Relaxed crystal structures

Y2Ni2O7 (Fd-3m), relaxed in r2SCAN+U:
{"group": "Fd-3m", "origin": 2, "cell": {"a": 9.81}, "sites": [["Y", "16c", 0, 0, 0], ["Ni", "16d", 0.5, 0.5, 0.5], ["O", "8a", 0.125, 0.125, 0.125], ["O", "48f", 0.4217, 0.125, 0.125]]}

Lu2Ni2O7 (Fd-3m), relaxed in r2SCAN+U:
{"group": "Fd-3m", "origin": 2, "cell": {"a": 9.694}, "sites": [["Lu", "16c", 0, 0, 0], ["Ni", "16d", 0.5, 0.5, 0.5], ["O", "8a", 0.125, 0.125, 0.125], ["O", "48f", 0.4192, 0.125, 0.125]]}

YBiNi2O7 (Imma), relaxed in r2SCAN+U:
{"group": "Imma", "cell": {"a": 7.222, "b": 6.822, "c": 9.948}, "sites": [["Y", "4a", 0, 0, 0], ["Bi", "4c", 0.25, 0.25, 0.25], ["Ni", "4b", 0, 0, 0.5], ["Ni", "4d", 0.25, 0.25, 0.75], ["O", "4e", 0, 0.25, 0.1358], ["O", "4e", 0, 0.25, 0.4148], ["O", "4e", 0, 0.25, 0.8356], ["O", "16j", 0.2883, 0.5373, 0.1266]]}

LaYNi2O7 (Imma), relaxed in r2SCAN+U:
{"group": "Imma", "cell": {"a": 7.063, "b": 7.075, "c": 10.042}, "sites": [["Y", "4a", 0, 0, 0], ["La", "4c", 0.25, 0.25, 0.25], ["Ni", "4b", 0, 0, 0.5], ["Ni", "4d", 0.25, 0.25, 0.75], ["O", "4e", 0, 0.25, 0.1128], ["O", "4e", 0, 0.25, 0.4272], ["O", "4e", 0, 0.25, 0.8255], ["O", "16j", 0.2953, 0.554, 0.1213]]}

YNi2ScO7 (Imma), relaxed in r2SCAN+U:
{"group": "Imma", "cell": {"a": 6.79, "b": 6.821, "c": 9.643}, "sites": [["Y", "4a", 0, 0, 0], ["Sc", "4c", 0.25, 0.25, 0.25], ["Ni", "4b", 0, 0, 0.5], ["Ni", "4d", 0.25, 0.25, 0.75], ["O", "4e", 0, 0.25, 0.1381], ["O", "4e", 0, 0.25, 0.4195], ["O", "4e", 0, 0.25, 0.8311], ["O", "16j", 0.2971, 0.5395, 0.1282]]}

YNi2InO7 (Imma), relaxed in r2SCAN+U:
{"group": "Imma", "cell": {"a": 6.838, "b": 6.898, "c": 9.697}, "sites": [["Y", "4a", 0, 0, 0], ["In", "4c", 0.25, 0.25, 0.25], ["Ni", "4b", 0, 0, 0.5], ["Ni", "4d", 0.25, 0.25, 0.75], ["O", "4e", 0, 0.25, 0.1345], ["O", "4e", 0, 0.25, 0.4223], ["O", "4e", 0, 0.25, 0.8312], ["O", "16j", 0.2977, 0.5441, 0.1267]]}

Y2NiGeO6 (P21/c), relaxed in r2SCAN+U:
{"group": "P2_1/n", "cell": {"a": 5.244, "b": 5.552, "c": 7.513, "beta": 89.42}, "sites": [["Y", "4e", 0.981, 0.0696, 0.2492], ["Ni", "2c", 0.5, 0, 0.5], ["Ge", "2b", 0.5, 0, 0], ["O", "4e", 0.1076, 0.4634, 0.2607], ["O", "4e", 0.6803, 0.2903, 0.0577], ["O", "4e", 0.7053, 0.3158, 0.4486]]}

YNi2InO7 (P4122), relaxed in r2SCAN+U:
{"group": "P4_122", "cell": {"a": 6.864, "c": 9.709}, "sites": [["In", "4a", 0, 0.2417, 0], ["Y", "4b", 0.5, 0.2437, 0], ["Ni", "4a", 0, 0.7489, 0], ["Ni", "4b", 0.5, 0.7487, 0], ["O", "4c", 0.7607, 0.7607, 0.375], ["O", "4c", 0.0477, 0.0477, 0.375], ["O", "4c", 0.4566, 0.4566, 0.375], ["O", "8d", 0.7528, 0.7507, 0.6709], ["O", "8d", 0.0498, 0.4577, 0.3778]]}

YNi4In3O14 (R-3m), relaxed in r2SCAN+U:
{"group": "R-3m", "cell": {"a": 6.815, "c": 16.77}, "sites": [["Y", "3a", 0, 0, 0], ["In", "9d", 0.5, 0, 0.5], ["Ni", "3b", 0, 0, 0.5], ["Ni", "9e", 0.5, 0, 0], ["O", "6c", 0, 0, 0.1301], ["O", "18h", 0.1973, 0.8027, 0.2235], ["O", "18h", 0.8025, 0.1975, 0.0279]]}

TlYNi2O7 (Imma), relaxed in r2SCAN+U:
{"group": "Imma", "cell": {"a": 6.892, "b": 7.001, "c": 9.772}, "sites": [["Y", "4a", 0, 0, 0], ["Tl", "4c", 0.25, 0.25, 0.25], ["Ni", "4b", 0, 0, 0.5], ["Ni", "4d", 0.25, 0.25, 0.75], ["O", "4e", 0, 0.25, 0.1278], ["O", "4e", 0, 0.25, 0.4252], ["O", "4e", 0, 0.25, 0.8306], ["O", "16j", 0.2976, 0.5499, 0.1243]]}

Y4Ni3HfO14 (R-3m), relaxed in r2SCAN+U:
{"group": "R-3m", "cell": {"a": 7.056, "c": 17.254}, "sites": [["Y", "3a", 0, 0, 0], ["Y", "9d", 0.5, 0, 0.5], ["Hf", "3b", 0, 0, 0.5], ["Ni", "9e", 0.5, 0, 0], ["O", "6c", 0, 0, 0.1245], ["O", "18h", 0.1873, 0.8127, 0.2263], ["O", "18h", 0.8038, 0.1962, 0.021]]}

PbY4Ni3O14 (R-3m), relaxed in r2SCAN+U:
{"group": "R-3m", "cell": {"a": 7.113, "c": 17.264}, "sites": [["Y", "3a", 0, 0, 0], ["Y", "9d", 0.5, 0, 0.5], ["Pb", "3b", 0, 0, 0.5], ["Ni", "9e", 0.5, 0, 0], ["O", "6c", 0, 0, 0.1244], ["O", "18h", 0.1811, 0.8189, 0.226], ["O", "18h", 0.8038, 0.1962, 0.0189]]}

Y4Ni3ZrO14 (R-3m), relaxed in r2SCAN+U:
{"group": "R-3m", "cell": {"a": 7.065, "c": 17.268}, "sites": [["Y", "3a", 0, 0, 0], ["Y", "9d", 0.5, 0, 0.5], ["Zr", "3b", 0, 0, 0.5], ["Ni", "9e", 0.5, 0, 0], ["O", "6c", 0, 0, 0.1244], ["O", "18h", 0.1862, 0.8138, 0.2263], ["O", "18h", 0.8039, 0.1961, 0.0204]]}

Y4Ni3ZrO14 (Pmna), relaxed in r2SCAN+U:
{"group": "Pmna", "cell": {"a": 7.068, "b": 7.064, "c": 9.987}, "sites": [["Y", "2a", 0, 0, 0], ["Y", "2d", 0, 0.5, 0], ["Y", "4g", 0.25, 0.2635, 0.25], ["Zr", "2b", 0.5, 0, 0], ["Ni", "2c", 0.5, 0.5, 0], ["Ni", "4g", 0.25, 0.7494, 0.25], ["O", "4h", 0, 0.2509, 0.1245], ["O", "4h", 0, 0.2676, 0.4121], ["O", "4h", 0, 0.2585, 0.8243], ["O", "8i", 0.292, 0.5522, 0.1221], ["O", "8i", 0.2805, 0.9482, 0.1296]]}
